Relaxed point defects in TiO2 (P42/mnm)

Each is one defect in a periodic cell, named by the atoms that it adds and removes. Nearby atoms may have rearranged, and its site needn't be the most stable one. Unless it was free, the lattice is the bulk crystal's, which may come from another functional.

One O vacancy (O51Ti26, charge +2), loosely relaxed in r2SCAN:
77
Lattice="9.1936 0 -2.9536 0 4.5968 -8.8609 4.5968 9.1936 0" pbc="T T T"
O 8.342 5.517 -10.387
O 10.087 8.217 -10.355
Ti 6.895 6.904 -10.346
O 8.297 10.07 -10.331
O 10.073 12.884 -10.344
Ti 11.401 11.433 -10.241
Ti 4.594 4.652 -8.868
Ti 9.287 4.69 -8.878
O 5.994 5.981 -8.873
O 10.633 6.025 -8.866
O 3.115 7.707 -8.859
O 7.782 7.779 -8.867
Ti 9.152 9.133 -8.856
O 5.976 10.599 -8.868
O 7.823 12.367 -8.881
O 12.38 12.373 -8.891
Ti 4.608 9.22 -8.848
O 10.581 10.558 -8.823
Ti 6.933 11.53 -7.458
O 5.495 3.711 -7.383
O 0.948 3.763 -7.438
O 3.643 5.499 -7.405
O 8.297 5.486 -7.403
Ti 6.852 6.89 -7.378
O 5.468 8.275 -7.385
O 10.09 8.271 -7.378
O 3.66 10.049 -7.383
O 8.289 10.077 -7.393
O 12.925 10.118 -7.359
Ti 11.514 11.545 -7.397
Ti 11.519 6.904 -7.252
Ti 2.449 7.044 -7.207
O 5.988 10.614 -5.96
O 3.203 3.194 -5.928
O 7.79 3.188 -5.902
Ti 9.124 4.549 -5.94
Ti 4.592 4.571 -5.898
O 5.988 6.003 -5.91
O 10.587 5.963 -5.903
O 7.792 7.784 -5.925
Ti 9.222 9.22 -5.924
Ti 4.64 9.273 -5.877
O 10.603 10.578 -5.904
O 3.238 7.839 -5.821
Ti 2.279 2.268 -4.526
O 0.896 3.69 -4.458
Ti 6.935 6.918 -4.483
O 8.353 0.931 -4.377
Ti 6.866 2.251 -4.42
O 10.091 3.635 -4.423
O 5.506 3.707 -4.44
O 3.712 5.514 -4.433
O 8.296 5.477 -4.44
Ti 11.396 6.793 -4.404
O 5.525 8.324 -4.416
O 10.078 8.269 -4.421
O 8.279 10.084 -4.446
O 3.238 3.24 -3.056
O 5.988 1.384 -2.956
O 7.757 3.202 -2.954
Ti 9.184 4.535 -2.974
Ti 4.681 4.679 -2.961
O 7.801 7.786 -2.96
Ti 13.588 8.976 -2.955
Ti 9.19 9.166 -2.966
O 1.438 1.439 -2.946
O 5.999 6.019 -2.949
O 10.558 5.953 -2.938
O 12.337 7.713 -2.941
O 3.202 7.79 -2.901
Ti 4.657 9.228 -2.932
Ti 2.459 2.459 -1.666
O 3.649 0.904 -1.465
O 5.468 3.678 -1.475
O 3.663 5.453 -1.469
Ti 6.947 6.888 -1.508
O 5.541 8.353 -1.431

One Ti vacancy (O52Ti25, charge -4), loosely relaxed in r2SCAN:
77
Lattice="9.1936 0 -2.9536 0 4.5968 -8.8609 4.5968 9.1936 0" pbc="T T T"
Ti 6.949 6.842 -10.357
O 8.304 10.076 -10.353
Ti 11.553 11.526 -10.384
O 10.082 8.283 -10.335
O 10.096 12.902 -10.326
O 8.219 5.568 -10.202
Ti 9.186 4.596 -9.021
Ti 4.596 4.607 -8.855
O 1.459 6.047 -8.861
O 3.214 7.822 -8.858
Ti 9.189 9.227 -8.876
O 6.004 10.587 -8.858
O 10.572 10.59 -8.855
O 7.802 12.384 -8.859
O 12.382 12.396 -8.856
O 5.943 6.026 -8.836
O 10.593 5.997 -8.848
O 7.768 7.834 -8.84
Ti 4.598 9.158 -8.837
O 5.49 3.711 -7.4
O 3.684 5.486 -7.372
O 8.285 5.514 -7.381
Ti 2.239 6.853 -7.417
Ti 6.92 6.889 -7.394
O 5.492 8.301 -7.373
O 10.094 8.291 -7.381
O 3.706 10.105 -7.37
O 8.298 10.075 -7.381
O 12.88 10.107 -7.397
Ti 6.833 11.531 -7.381
Ti 11.506 11.467 -7.395
O 0.971 3.624 -7.244
Ti 9.207 4.617 -5.971
O 3.244 3.17 -5.883
O 7.764 3.239 -5.943
Ti 4.605 4.574 -5.895
O 5.993 5.994 -5.911
O 10.587 5.989 -5.922
O 3.203 7.801 -5.897
O 7.796 7.795 -5.907
Ti 9.183 9.216 -5.922
O 6.025 10.551 -5.876
O 10.543 10.619 -5.936
Ti 4.583 9.174 -5.846
O 12.819 10.165 -4.574
Ti 2.283 2.323 -4.419
Ti 6.958 2.258 -4.439
O 0.909 3.682 -4.422
O 5.493 3.713 -4.437
O 10.083 3.685 -4.448
O 3.696 5.5 -4.437
O 8.298 5.489 -4.445
Ti 2.298 6.894 -4.43
Ti 6.867 6.901 -4.426
Ti 11.553 6.94 -4.395
O 5.504 8.276 -4.436
O 10.106 8.303 -4.445
O 8.299 10.079 -4.418
O 1.407 1.392 -2.961
O 5.987 1.406 -2.959
O 3.218 3.2 -2.964
O 7.785 3.202 -2.96
Ti 9.193 4.63 -2.981
O 6.023 5.956 -2.978
O 10.576 5.968 -2.959
O 12.331 7.743 -2.954
O 3.197 7.792 -2.969
O 7.846 7.764 -2.981
Ti 9.193 9.181 -2.963
Ti 4.599 4.561 -2.941
Ti 4.601 9.195 -2.794
O 5.57 8.221 -1.615
O 3.692 0.888 -1.492
O 5.486 3.713 -1.466
O 3.707 5.507 -1.484
Ti 6.84 6.943 -1.462
Ti 2.236 2.261 -1.429

One interstitial O atom (O53Ti26, charge -2), loosely relaxed in r2SCAN:
79
Lattice="9.1936 0 -2.9536 0 4.5968 -8.8609 4.5968 9.1936 0" pbc="T T T"
O 8.317 5.476 -10.357
O 8.31 10.011 -10.376
Ti 11.439 11.538 -10.393
Ti 6.842 6.814 -10.33
O 10.059 12.888 -10.309
O 10.239 8.427 -10.177
Ti 9.176 4.539 -8.858
Ti 4.281 4.681 -8.858
Ti 0.272 4.836 -8.866
O 2.271 5.338 -8.869
O 5.973 5.986 -8.86
O 10.609 5.973 -8.906
O 3.223 7.796 -8.862
O 7.795 7.771 -8.872
O 6.012 10.555 -8.859
O 7.873 12.259 -8.859
O 12.403 12.378 -8.871
Ti 4.588 9.16 -8.85
Ti 9.192 9.23 -8.841
O 10.56 10.64 -8.825
O 5.472 3.704 -7.411
O 8.3 5.501 -7.443
Ti 2.263 6.824 -7.441
Ti 6.87 6.918 -7.416
O 5.508 8.281 -7.373
O 10.105 8.293 -7.39
O 3.7 10.086 -7.374
O 12.894 10.086 -7.375
Ti 11.474 11.515 -7.414
O 5.501 12.87 -7.408
O 8.277 10.067 -7.344
Ti 6.855 11.448 -7.344
O 3.852 5.602 -7.221
O 3.203 3.183 -5.905
O 7.792 3.214 -5.91
Ti 4.703 4.534 -5.917
Ti 9.184 4.69 -5.92
O 6.083 5.94 -5.875
O 10.576 6.044 -5.946
O 3.209 7.779 -5.913
O 7.824 7.757 -5.908
Ti 4.515 9.2 -5.886
Ti 9.206 9.168 -5.904
O 5.991 10.585 -5.897
O 10.606 10.589 -5.913
O 10.222 3.818 -4.607
Ti 6.959 2.24 -4.464
Ti 2.326 6.869 -4.453
O 10.12 8.274 -4.463
Ti 2.329 2.301 -4.403
O 0.907 3.683 -4.449
O 5.5 3.655 -4.399
O 3.708 5.476 -4.411
O 8.337 5.452 -4.394
Ti 6.973 6.825 -4.432
Ti 11.541 6.875 -4.389
O 5.523 8.274 -4.434
O 8.303 10.069 -4.442
O 12.938 10.082 -4.43
O 6.068 1.339 -2.988
O 7.721 3.238 -2.957
Ti 9.323 4.254 -2.954
Ti 4.579 4.547 -2.967
O 6.011 5.97 -2.955
O 10.616 5.967 -2.959
O 3.224 7.773 -2.97
O 12.37 7.793 -2.952
Ti 4.656 9.069 -2.954
Ti 9.249 9.129 -2.958
O 1.418 1.372 -2.918
O 9.979 2.243 -2.947
O 3.2 3.18 -2.948
O 7.818 7.768 -2.935
O 3.859 1.013 -1.638
O 5.488 3.666 -1.467
O 3.713 5.487 -1.477
Ti 6.964 6.751 -1.494
O 5.505 8.269 -1.464
Ti 2.249 2.227 -1.42

One interstitial Ti atom (O52Ti27, charge +4), loosely relaxed in r2SCAN:
79
Lattice="9.1936 0 -2.9536 0 4.5968 -8.8609 4.5968 9.1936 0" pbc="T T T"
Ti 6.892 7.012 -10.378
O 10.167 12.897 -10.398
O 8.229 5.489 -10.276
O 10.12 8.346 -10.334
O 8.266 10.038 -10.335
Ti 11.508 11.389 -10.286
Ti 5.026 4.555 -8.871
Ti 9.294 4.659 -8.853
O 10.608 6.039 -8.88
O 1.269 6.144 -8.864
O 6.011 6.066 -8.855
O 3.231 7.779 -8.859
O 7.829 7.811 -8.866
Ti 4.582 9.19 -8.854
O 5.964 10.603 -8.857
O 7.924 12.233 -8.853
O 12.434 12.359 -8.878
Ti 2.309 4.597 -8.822
Ti 9.245 9.156 -8.808
O 10.583 10.608 -8.827
O 1.049 3.837 -7.528
O 3.555 5.359 -7.527
O 8.309 5.499 -7.425
Ti 6.947 6.976 -7.375
O 5.542 8.332 -7.379
O 10.129 8.3 -7.371
O 3.684 10.046 -7.363
O 8.285 10.017 -7.353
Ti 11.614 11.47 -7.378
O 5.576 3.716 -7.325
Ti 2.301 7.093 -7.312
O 12.927 10.071 -7.346
Ti 6.929 11.273 -7.338
O 3.198 3.157 -5.93
O 7.807 3.196 -5.891
Ti 4.57 4.581 -5.899
Ti 9.103 4.595 -5.948
O 5.953 6.028 -5.941
O 10.57 6.021 -5.91
O 3.256 7.784 -5.881
O 7.822 7.771 -5.89
Ti 4.635 9.16 -5.886
O 5.964 10.61 -5.88
O 10.582 10.593 -5.916
Ti 9.283 9.193 -5.844
O 5.466 3.719 -4.456
O 10.106 3.768 -4.452
Ti 6.878 6.889 -4.49
O 12.811 10.07 -4.483
Ti 2.312 2.324 -4.437
Ti 6.777 2.307 -4.418
O 0.916 3.719 -4.432
O 3.672 5.479 -4.447
O 8.259 5.489 -4.431
Ti 11.427 6.849 -4.43
Ti 2.333 6.893 -4.354
O 5.522 8.308 -4.405
O 10.083 8.293 -4.372
O 8.283 10.075 -4.417
O 3.235 3.18 -2.962
O 7.809 3.18 -2.981
Ti 9.163 4.646 -2.98
O 5.939 6.011 -2.97
O 1.404 1.432 -2.924
O 5.956 1.437 -2.924
Ti 4.553 4.638 -2.941
O 10.564 5.979 -2.935
O 12.388 7.723 -2.945
O 3.238 7.755 -2.908
O 7.782 7.756 -2.932
Ti 4.674 9.212 -2.932
Ti 9.074 9.158 -2.93
Ti 13.375 9.234 -2.947
Ti 2.246 2.5 -1.52
O 5.512 3.747 -1.486
O 3.656 5.46 -1.466
Ti 6.893 6.705 -1.533
O 3.561 0.752 -1.317
O 5.642 8.433 -1.323

One interstitial Ti atom (O52Ti27, charge +3, atomic moments summing to 0.9 μB), loosely relaxed in r2SCAN:
79
Lattice="9.1936 0 -2.9536 0 4.5968 -8.8609 4.5968 9.1936 0" pbc="T T T"
Ti 6.886 6.987 -10.368
O 10.168 12.901 -10.393
O 8.226 5.487 -10.274
O 10.12 8.349 -10.329
O 8.269 10.034 -10.339
Ti 11.51 11.412 -10.294
Ti 4.96 4.536 -8.859
Ti 9.293 4.647 -8.861
O 10.596 6.039 -8.872
O 5.994 6.051 -8.852
O 1.258 6.167 -8.861
O 3.237 7.779 -8.856
O 7.824 7.807 -8.863
Ti 4.588 9.193 -8.854
O 5.958 10.608 -8.857
O 7.939 12.215 -8.856
O 12.439 12.355 -8.875
Ti 2.303 4.596 -8.837
Ti 9.24 9.161 -8.813
O 10.583 10.613 -8.833
O 1.047 3.816 -7.498
O 3.551 5.377 -7.496
O 8.305 5.495 -7.419
Ti 6.938 6.955 -7.383
O 5.537 8.328 -7.379
O 10.127 8.303 -7.371
O 8.282 10.018 -7.353
O 3.686 10.051 -7.364
O 12.921 10.074 -7.352
Ti 11.604 11.475 -7.378
O 5.579 3.713 -7.322
Ti 2.3 7.076 -7.315
Ti 6.928 11.293 -7.341
O 3.204 3.159 -5.922
O 7.809 3.195 -5.89
Ti 4.561 4.586 -5.906
Ti 9.112 4.597 -5.946
O 5.954 6.027 -5.935
O 10.571 6.023 -5.906
O 3.25 7.79 -5.879
O 7.82 7.768 -5.895
Ti 4.631 9.164 -5.89
O 5.97 10.601 -5.879
O 10.58 10.593 -5.916
Ti 9.273 9.192 -5.849
O 5.469 3.716 -4.454
O 10.109 3.769 -4.453
Ti 6.878 6.891 -4.489
O 12.809 10.073 -4.481
Ti 2.309 2.32 -4.434
Ti 6.786 2.306 -4.421
O 0.917 3.715 -4.427
O 3.672 5.486 -4.442
O 8.262 5.487 -4.43
Ti 2.331 6.895 -4.355
Ti 11.438 6.859 -4.422
O 5.524 8.301 -4.406
O 10.085 8.296 -4.381
O 8.281 10.077 -4.42
O 3.231 3.188 -2.966
O 7.807 3.175 -2.973
Ti 9.167 4.636 -2.98
O 5.949 6.002 -2.971
Ti 8.842 0.058 -2.946
O 1.395 1.432 -2.928
O 5.951 1.439 -2.926
Ti 4.563 4.634 -2.944
O 10.569 5.983 -2.938
O 12.401 7.737 -2.948
O 3.237 7.759 -2.913
O 7.795 7.756 -2.936
Ti 4.666 9.213 -2.936
Ti 9.084 9.165 -2.929
Ti 2.257 2.487 -1.513
O 5.512 3.741 -1.483
O 3.661 5.464 -1.467
Ti 6.898 6.718 -1.529
O 5.647 8.417 -1.353
O 3.558 0.775 -1.347

O in place of one Ti atom (O53Ti25, charge -2), loosely relaxed in r2SCAN:
78
Lattice="9.1936 0 -2.9536 0 4.5968 -8.8609 4.5968 9.1936 0" pbc="T T T"
Ti 6.896 6.858 -10.377
O 8.312 10.077 -10.357
Ti 11.559 11.498 -10.37
O 10.059 8.246 -10.342
O 10.101 12.893 -10.322
O 8.092 5.543 -10.006
Ti 9.165 4.563 -8.971
O 1.322 5.992 -9.027
Ti 4.638 4.587 -8.869
O 10.577 5.989 -8.854
O 3.177 7.742 -8.856
Ti 4.628 9.116 -8.853
Ti 9.132 9.232 -8.872
O 6.004 10.56 -8.868
O 10.577 10.566 -8.85
O 7.787 12.382 -8.885
O 5.885 6.043 -8.804
O 7.735 7.859 -8.826
O 12.39 12.34 -8.831
O 5.475 3.69 -7.384
O 3.624 5.461 -7.393
Ti 6.937 6.856 -7.412
O 5.475 8.288 -7.368
O 10.079 8.278 -7.383
O 3.697 10.075 -7.381
O 8.319 10.1 -7.363
O 12.896 10.074 -7.385
Ti 11.515 11.397 -7.398
Ti 6.81 11.584 -7.425
O 0.942 3.643 -7.268
O 8.277 5.502 -7.344
Ti 2.287 6.928 -7.318
Ti 11.403 6.884 -7.343
Ti 9.212 4.563 -5.958
O 3.226 3.175 -5.898
O 7.766 3.209 -5.93
Ti 4.556 4.613 -5.948
O 5.978 5.986 -5.91
O 10.586 5.978 -5.917
O 3.171 7.787 -5.93
O 7.791 7.792 -5.905
Ti 4.62 9.206 -5.893
Ti 9.167 9.212 -5.922
O 6.014 10.547 -5.902
O 10.643 10.546 -5.866
O 8.529 1.116 -4.46
Ti 2.289 2.299 -4.474
O 10.099 3.687 -4.452
Ti 6.938 6.837 -4.462
O 5.504 8.252 -4.458
Ti 6.831 2.418 -4.44
O 0.902 3.663 -4.413
O 5.475 3.705 -4.443
O 3.686 5.511 -4.433
O 8.296 5.47 -4.439
Ti 11.546 6.965 -4.367
O 10.09 8.274 -4.438
O 8.318 10.087 -4.427
O 9.144 0.898 -3.201
O 1.462 1.362 -2.987
O 6.03 1.373 -2.983
O 3.204 3.213 -2.993
Ti 9.247 4.594 -2.979
O 6.027 5.93 -2.988
O 3.178 7.819 -2.952
O 7.843 7.756 -2.986
Ti 9.196 9.148 -2.974
O 7.762 3.214 -2.941
Ti 4.573 4.684 -2.945
O 10.582 5.96 -2.947
O 12.328 7.745 -2.938
Ti 4.698 9.076 -2.92
O 5.558 8.163 -1.661
Ti 2.368 2.303 -1.571
O 3.708 0.895 -1.5
O 5.446 3.683 -1.479
O 3.695 5.495 -1.474
Ti 6.878 6.902 -1.472

O in place of one Ti atom (O53Ti25, charge -4), loosely relaxed in r2SCAN:
78
Lattice="9.1936 0 -2.9536 0 4.5968 -8.8609 4.5968 9.1936 0" pbc="T T T"
Ti 6.951 6.859 -10.365
Ti 11.55 11.492 -10.379
O 10.085 8.261 -10.33
O 8.318 10.088 -10.328
O 10.115 12.887 -10.313
O 8.221 5.572 -10.178
Ti 9.178 4.582 -9.014
Ti 9.172 9.207 -8.887
O 6.004 10.593 -8.855
O 7.801 12.394 -8.851
O 12.391 12.378 -8.853
Ti 4.604 4.62 -8.843
O 1.568 6.006 -8.839
O 5.945 6.031 -8.819
O 10.604 5.978 -8.846
O 3.233 7.829 -8.843
O 7.781 7.82 -8.815
Ti 4.622 9.141 -8.805
O 10.581 10.562 -8.843
O 5.526 3.722 -7.407
O 8.283 5.486 -7.355
Ti 2.245 6.855 -7.392
Ti 6.925 6.866 -7.38
Ti 11.484 6.916 -7.379
O 10.114 8.281 -7.357
O 8.28 10.053 -7.391
O 12.884 10.088 -7.363
Ti 6.832 11.539 -7.378
Ti 11.455 11.478 -7.411
O 3.715 5.478 -7.349
O 5.508 8.294 -7.349
O 3.712 10.083 -7.34
O 0.968 3.615 -7.238
Ti 9.263 4.621 -5.961
O 10.456 10.688 -5.973
O 3.268 3.15 -5.892
O 7.8 3.16 -5.92
Ti 4.606 4.585 -5.869
O 5.996 5.999 -5.885
O 10.596 5.964 -5.899
O 3.224 7.78 -5.876
O 7.794 7.796 -5.89
Ti 9.164 9.23 -5.923
O 6.035 10.55 -5.859
Ti 4.595 9.192 -5.821
O 12.239 9.632 -4.683
Ti 6.963 2.293 -4.459
Ti 2.32 2.322 -4.414
O 0.928 3.677 -4.409
O 5.536 3.692 -4.42
O 10.093 3.667 -4.418
O 3.706 5.439 -4.435
O 8.302 5.482 -4.443
Ti 6.885 6.911 -4.409
Ti 11.607 6.945 -4.401
O 5.517 8.302 -4.387
O 10.107 8.28 -4.45
O 8.315 10.07 -4.4
O 8.701 1.276 -4.155
O 1.456 1.394 -2.965
Ti 9.193 4.633 -2.993
O 6.03 5.953 -2.965
O 10.586 5.966 -2.955
O 3.272 7.661 -3.014
O 7.857 7.758 -2.962
Ti 9.247 9.158 -2.959
O 5.998 1.405 -2.934
O 3.243 3.191 -2.949
O 7.738 3.275 -2.914
Ti 4.615 4.572 -2.914
O 12.375 7.687 -2.923
Ti 4.625 9.245 -2.795
O 5.549 8.215 -1.63
O 3.725 0.886 -1.491
O 3.717 5.485 -1.468
Ti 6.84 6.952 -1.451
Ti 2.297 2.255 -1.417
O 5.494 3.704 -1.438

O in place of one Ti atom (O53Ti25, charge -6), loosely relaxed in r2SCAN:
78
Lattice="9.1936 0 -2.9536 0 4.5968 -8.8609 4.5968 9.1936 0" pbc="T T T"
Ti 6.992 6.867 -10.25
O 10.095 8.268 -10.307
O 8.336 10.028 -10.315
O 8.217 5.543 -10.17
Ti 11.554 11.493 -10.226
O 10.129 12.907 -10.245
Ti 9.156 4.573 -8.975
O 5.97 10.633 -8.866
Ti 4.661 4.638 -8.82
O 5.948 6.029 -8.803
O 10.6 5.981 -8.82
O 1.517 6.079 -8.815
O 3.218 7.842 -8.85
O 7.784 7.815 -8.816
Ti 4.597 9.133 -8.841
Ti 9.263 9.206 -8.799
O 10.559 10.575 -8.775
O 7.783 12.401 -8.835
O 12.371 12.392 -8.765
O 12.892 10.114 -7.556
O 5.46 3.728 -7.392
O 8.335 5.606 -7.391
Ti 2.238 6.867 -7.359
O 5.523 8.307 -7.417
O 8.208 10.021 -7.417
O 3.699 10.099 -7.397
O 3.688 5.501 -7.344
Ti 11.467 6.867 -7.311
O 10.098 8.299 -7.325
Ti 6.82 11.553 -7.312
O 0.936 3.622 -7.213
Ti 6.955 6.916 -7.246
Ti 11.603 11.374 -7.136
O 7.609 3.551 -5.975
O 10.217 10.773 -5.971
O 3.21 3.182 -5.865
Ti 4.636 4.619 -5.915
Ti 9.127 4.651 -5.914
O 6.006 5.98 -5.862
O 10.592 6.008 -5.879
O 3.186 7.797 -5.889
Ti 4.561 9.148 -5.882
Ti 9.119 9.288 -5.867
O 6.039 10.56 -5.865
O 7.79 7.79 -5.827
O 12.419 10.541 -5.326
O 5.492 8.248 -4.599
O 10.204 8.394 -4.494
Ti 2.242 2.352 -4.372
O 0.878 3.68 -4.375
O 5.399 3.658 -4.439
O 10.069 3.664 -4.445
O 3.703 5.512 -4.409
O 8.336 5.495 -4.402
Ti 6.798 2.376 -4.309
Ti 11.569 7.003 -4.339
O 8.251 10.03 -4.328
Ti 6.8 7.018 -4.171
Ti 9.265 4.634 -3.001
O 6.146 5.663 -3.014
O 8.23 7.582 -3.007
O 3.215 7.758 -2.954
O 1.402 1.422 -2.928
O 6.034 1.378 -2.922
O 3.207 3.202 -2.939
O 7.801 3.172 -2.931
Ti 4.588 4.608 -2.913
O 10.588 5.945 -2.935
Ti 9.24 9.12 -2.926
O 12.24 7.711 -2.829
Ti 4.605 9.177 -2.624
O 6.061 7.889 -2.39
O 3.693 0.865 -1.495
O 3.731 5.543 -1.479
Ti 2.27 2.225 -1.421
O 5.467 3.674 -1.443
Ti 7.015 6.802 -1.349
O 4.587 9.13 -0.985

O in place of one Ti atom (O53Ti25, charge -1, atomic moments summing to 0.9 μB), loosely relaxed in r2SCAN:
78
Lattice="9.1936 0 -2.9536 0 4.5968 -8.8609 4.5968 9.1936 0" pbc="T T T"
Ti 6.908 6.87 -10.359
O 8.318 10.068 -10.36
Ti 11.545 11.524 -10.355
O 10.07 8.238 -10.337
O 10.09 12.901 -10.32
O 8.145 5.582 -10.06
Ti 9.179 4.574 -8.974
Ti 4.633 4.604 -8.874
O 3.138 7.719 -8.859
Ti 4.638 9.122 -8.862
Ti 9.132 9.231 -8.862
O 6.002 10.557 -8.87
O 7.787 12.381 -8.889
O 5.905 6.03 -8.818
O 10.591 5.997 -8.846
O 7.733 7.861 -8.824
O 10.581 10.568 -8.843
O 12.385 12.359 -8.826
O 5.473 3.695 -7.378
O 3.621 5.474 -7.393
Ti 6.929 6.855 -7.405
O 5.46 8.278 -7.375
O 10.075 8.276 -7.379
O 3.687 10.078 -7.389
O 8.318 10.103 -7.365
O 12.907 10.081 -7.39
Ti 11.502 11.402 -7.389
Ti 6.826 11.589 -7.436
O 0.947 3.65 -7.265
O 8.275 5.494 -7.342
Ti 11.382 6.857 -7.292
Ti 2.346 6.985 -7.24
Ti 9.186 4.536 -5.96
Ti 4.542 4.618 -5.958
O 3.222 3.183 -5.903
O 7.78 3.183 -5.903
O 5.981 5.983 -5.907
O 10.577 5.97 -5.89
O 3.187 7.807 -5.883
O 7.792 7.789 -5.91
Ti 9.175 9.214 -5.926
Ti 4.603 9.25 -5.926
O 6.012 10.55 -5.921
O 10.639 10.547 -5.861
Ti 2.27 2.281 -4.499
Ti 6.963 6.826 -4.471
O 5.514 8.252 -4.479
O 8.549 1.064 -4.41
Ti 6.778 2.433 -4.416
O 0.903 3.665 -4.418
O 5.464 3.708 -4.441
O 10.11 3.67 -4.444
O 3.685 5.516 -4.431
O 8.301 5.457 -4.437
O 10.085 8.283 -4.433
O 8.309 10.09 -4.43
Ti 11.539 6.971 -4.345
O 9.212 0.761 -3.242
O 1.46 1.37 -2.992
O 6.01 1.385 -2.973
O 3.214 3.218 -3.014
Ti 9.258 4.592 -2.972
O 6.03 5.929 -2.994
O 7.849 7.751 -2.992
Ti 4.725 9.039 -2.99
Ti 9.182 9.153 -2.976
O 7.776 3.193 -2.948
Ti 4.582 4.72 -2.941
O 10.577 5.961 -2.941
O 3.18 7.82 -2.947
O 12.33 7.758 -2.927
O 5.57 8.161 -1.682
Ti 2.398 2.367 -1.625
O 3.674 0.892 -1.485
O 5.435 3.687 -1.484
O 3.689 5.499 -1.469
Ti 6.888 6.903 -1.483
O 1.203 1.361 -0.167

O in place of one Ti atom (O53Ti25, charge -3, atomic moments summing to 0.9 μB), loosely relaxed in r2SCAN:
78
Lattice="9.1936 0 -2.9536 0 4.5968 -8.8609 4.5968 9.1936 0" pbc="T T T"
Ti 11.578 11.491 -10.37
Ti 6.956 6.845 -10.348
O 10.081 8.265 -10.33
O 8.319 10.083 -10.332
O 10.124 12.889 -10.326
O 8.229 5.555 -10.232
Ti 9.188 4.594 -9.03
Ti 4.67 4.571 -8.859
O 1.534 6.024 -8.851
O 10.596 5.976 -8.851
Ti 9.185 9.233 -8.876
O 7.822 12.381 -8.851
O 5.963 6.017 -8.826
O 3.233 7.815 -8.843
O 7.782 7.817 -8.821
Ti 4.66 9.115 -8.809
O 6.016 10.577 -8.849
O 10.59 10.568 -8.831
O 12.395 12.379 -8.842
O 5.515 3.707 -7.378
O 3.706 5.484 -7.377
O 8.283 5.485 -7.368
Ti 2.23 6.868 -7.403
Ti 6.952 6.871 -7.378
Ti 11.476 6.926 -7.385
O 10.107 8.287 -7.36
O 8.304 10.065 -7.376
Ti 6.836 11.537 -7.376
Ti 11.513 11.463 -7.386
O 0.965 3.616 -7.256
O 5.506 8.287 -7.335
O 3.725 10.08 -7.345
O 12.896 10.085 -7.339
Ti 9.247 4.6 -5.968
O 3.256 3.17 -5.89
O 7.773 3.188 -5.885
Ti 4.527 4.642 -5.924
O 5.998 5.99 -5.885
O 10.579 5.965 -5.909
O 3.218 7.794 -5.876
O 7.806 7.783 -5.887
Ti 9.162 9.209 -5.916
O 6.032 10.549 -5.866
O 10.525 10.649 -5.917
Ti 4.582 9.192 -5.827
O 12.362 9.696 -4.547
O 8.769 1.342 -4.353
Ti 2.293 2.317 -4.414
Ti 6.761 2.446 -4.411
O 0.914 3.665 -4.416
O 5.48 3.725 -4.421
O 10.097 3.67 -4.428
O 3.688 5.472 -4.43
O 8.307 5.476 -4.437
Ti 6.89 6.847 -4.409
Ti 11.534 6.919 -4.395
O 5.522 8.274 -4.392
O 10.127 8.298 -4.442
O 8.321 10.076 -4.414
O 1.498 1.356 -2.979
O 3.234 3.207 -2.953
Ti 9.205 4.6 -2.987
O 6.022 5.954 -2.959
O 3.253 7.676 -2.989
O 7.855 7.758 -2.959
Ti 9.199 9.167 -2.963
O 5.958 1.435 -2.931
O 7.737 3.257 -2.932
Ti 4.542 4.627 -2.88
O 10.582 5.955 -2.945
O 12.352 7.691 -2.945
Ti 4.694 9.119 -2.836
O 5.567 8.208 -1.584
O 3.727 0.877 -1.477
O 5.484 3.712 -1.454
Ti 2.324 2.242 -1.432
O 3.7 5.485 -1.443
Ti 6.888 6.919 -1.436

O in place of one Ti atom (O53Ti25, charge -5, atomic moments summing to 0.9 μB), loosely relaxed in r2SCAN:
78
Lattice="9.1936 0 -2.9536 0 4.5968 -8.8609 4.5968 9.1936 0" pbc="T T T"
Ti 6.949 6.847 -10.314
O 10.105 8.271 -10.312
O 8.349 10.025 -10.34
Ti 11.53 11.488 -10.326
O 10.092 12.901 -10.288
O 8.219 5.566 -10.193
Ti 9.189 4.606 -9.008
Ti 4.615 4.632 -8.841
O 5.934 6.034 -8.82
O 10.603 5.999 -8.829
O 1.516 6.119 -8.812
O 7.77 7.825 -8.825
O 3.237 7.854 -8.847
Ti 4.629 9.161 -8.813
Ti 9.242 9.178 -8.839
O 6.015 10.582 -8.836
O 10.555 10.585 -8.824
O 7.821 12.374 -8.817
O 12.368 12.402 -8.836
O 5.473 3.737 -7.396
O 3.686 5.507 -7.356
O 8.3 5.544 -7.392
Ti 2.273 6.885 -7.372
O 5.5 8.305 -7.353
O 10.099 8.292 -7.356
O 8.263 10.045 -7.391
O 12.874 10.125 -7.385
Ti 6.932 6.916 -7.33
Ti 11.488 6.89 -7.328
O 3.71 10.111 -7.345
Ti 6.835 11.539 -7.344
Ti 11.516 11.476 -7.344
O 0.958 3.615 -7.218
O 7.692 3.354 -5.978
Ti 9.15 4.618 -5.959
O 10.413 10.701 -5.976
O 3.23 3.176 -5.87
Ti 4.592 4.593 -5.893
O 6.004 5.988 -5.892
O 10.582 5.99 -5.902
O 3.213 7.823 -5.857
O 7.8 7.787 -5.887
Ti 9.16 9.275 -5.898
Ti 4.567 9.193 -5.814
O 6.031 10.557 -5.848
O 7.991 1.166 -4.805
O 10.077 3.664 -4.451
O 10.147 8.35 -4.467
Ti 2.257 2.337 -4.371
Ti 6.831 2.338 -4.379
O 0.901 3.684 -4.407
O 5.421 3.714 -4.444
O 3.692 5.523 -4.414
O 8.323 5.469 -4.443
Ti 6.838 6.93 -4.356
Ti 11.52 6.943 -4.367
O 5.514 8.275 -4.444
O 8.281 10.066 -4.387
Ti 9.205 4.592 -3.007
O 6.109 5.798 -3.027
O 8.031 7.656 -3.035
O 1.411 1.416 -2.928
O 5.958 1.421 -2.91
O 3.221 3.212 -2.943
O 7.765 3.214 -2.924
Ti 4.601 4.612 -2.908
O 10.569 5.934 -2.947
O 12.237 7.717 -2.893
O 3.197 7.774 -2.938
Ti 9.201 9.144 -2.946
Ti 4.611 9.185 -2.696
O 5.876 7.983 -1.97
O 3.672 0.864 -1.488
O 3.727 5.537 -1.468
Ti 2.278 2.272 -1.414
O 5.479 3.715 -1.438
Ti 7.004 6.818 -1.396
O 4.694 9.09 -0.898
